Relaxed structures: P42/mnm CrO2(110) on I41/amd Mo2N(001)

2 cells of CrO2(110) on 2 of Mo2N(001), with [1-10] along [110]; the film is strained by +3.2% and −3.4% in the plane and +0.1% along its normal. The learned potential PET-MAD placed the film on the substrate, for up to three pairs of terminations. DFT then relaxed up to 6 Å on each side of the interface, with the rest of the substrate held and the rest of the film rigid, and the same atoms of each slab alone.

The interface (16 Cr, 24 Mo, 12 N and 32 O atoms), relaxed in r2SCAN+rVV10:
84
Lattice="4.2552 4.2552 0 -4.2552 4.2552 0 0 0 38.4" pbc="T T F"
N -0.026 2.052 7.403
N -0.026 6.308 7.403
Mo -2.152 2.256 7.698
Mo 2.103 2.256 7.698
Mo -0.014 4.224 7.745
Mo -0.014 8.479 7.745
Mo -2.151 4.263 9.455
Mo 2.104 4.263 9.455
Mo -0.029 2.08 9.572
Mo -0.03 6.335 9.572
N 2.089 2.107 9.695
N 2.089 6.362 9.695
Mo -0.034 4.277 11.499
Mo 4.221 4.277 11.499
N -2.178 4.256 11.58
N 2.077 4.256 11.58
Mo -2.111 2.131 11.765
Mo -2.111 6.386 11.765
Mo -0.012 2.127 13.407
Mo 0.001 6.384 13.449
Mo -2.098 4.23 13.646
N 0.004 4.247 13.627
N -4.244 4.253 13.598
Mo 2.123 4.251 13.645
Mo -2.12 2.128 15.306
N 0.036 2.126 15.5
N 0.019 6.361 15.609
Mo -4.241 4.251 15.734
Mo -2.094 6.38 15.672
Mo 0.049 4.221 15.773
N 2.081 6.402 17.26
Mo -2.22 4.195 17.412
Mo 2.212 4.322 17.443
Mo 0.03 2.058 17.537
Mo -0.086 6.404 17.669
N 2.072 2.115 17.815
O -1.058 1.159 19.043
O -3.373 3.504 18.992
O 0.541 5.373 19.663
O 2.765 3.169 20.217
O -1.024 3.645 20.175
Cr -2.309 2.322 20.338
O 1.109 1.533 20.379
Cr 0.869 3.411 20.403
Cr -1.296 5.542 20.448
Cr -0.173 0.185 20.453
O 2.919 5.502 21.536
O 0.885 7.561 21.542
O 0.903 3.487 22.213
O -1.182 5.564 22.221
O 0.674 1.065 23.383
O -1.453 3.19 23.427
O 3.262 3.65 23.44
Cr -1.232 1.292 23.459
Cr 1.968 2.371 23.472
Cr -3.347 3.41 23.465
Cr -0.161 4.483 23.471
O 1.129 5.777 23.485
O 0.899 3.421 24.658
O -1.228 5.549 24.658
O -1.228 1.294 25.314
O -3.356 3.421 25.314
Cr -0.164 0.23 26.545
O 1.123 1.517 26.545
Cr -2.292 2.357 26.545
O 2.803 3.197 26.545
Cr 0.899 3.421 26.545
O -1.004 3.645 26.545
O 0.675 5.325 26.545
Cr -1.228 5.549 26.545
O -1.228 1.294 27.776
O -3.356 3.421 27.776
O 0.899 3.421 28.433
O -1.228 5.549 28.433
O 0.676 1.07 29.664
Cr -1.228 1.294 29.664
Cr 1.963 2.357 29.664
O -1.452 3.197 29.664
Cr -3.356 3.421 29.664
O 3.251 3.645 29.664
Cr -0.164 4.485 29.664
O 1.123 5.773 29.664
O 0.899 3.421 30.895
O -1.228 5.549 30.895

The strained slab of P42/mnm CrO2(110) alone (16 Cr and 32 O atoms), relaxed in r2SCAN+rVV10:
48
Lattice="4.2552 4.2552 0 -4.2552 4.2552 0 0 0 25.6" pbc="T T F"
O -0.99 1.029 6.958
O -3.114 3.155 6.962
Cr -1.941 1.98 7.992
Cr -4.069 4.109 7.997
O -0.761 3.414 8.076
O 0.881 5.057 8.078
O -2.89 5.543 8.079
O -1.247 7.184 8.078
Cr 1.117 3.18 8.324
Cr -1.012 5.306 8.323
O -1.022 1.061 9.365
O -3.146 3.187 9.365
O 1.106 3.191 10.082
O -1.023 5.317 10.082
Cr -1.031 1.071 11.222
Cr -3.158 3.199 11.221
O -1.26 2.965 11.252
Cr 0.042 4.254 11.314
O -3.389 5.093 11.252
O 1.33 5.556 11.252
Cr -2.086 6.381 11.314
O -0.797 7.683 11.252
O 1.101 3.194 12.472
O -1.026 5.322 12.472
O -1.026 1.066 13.128
O -3.154 3.194 13.128
Cr -2.09 2.13 14.359
Cr 1.101 3.194 14.359
O -0.802 3.418 14.359
Cr -4.218 4.258 14.359
O 0.877 5.098 14.359
Cr -1.026 5.322 14.359
O -2.93 5.545 14.359
O -1.25 7.225 14.359
O -1.026 1.066 15.591
O -3.154 3.194 15.591
O 1.101 3.194 16.247
O -1.026 5.322 16.247
Cr -1.026 1.066 17.478
O -1.25 2.97 17.478
Cr -3.154 3.194 17.478
Cr 0.038 4.258 17.478
O -3.378 5.098 17.478
O 1.325 5.545 17.478
Cr -2.09 6.385 17.478
O -0.802 7.673 17.478
O 1.101 3.194 18.709
O -1.026 5.322 18.709
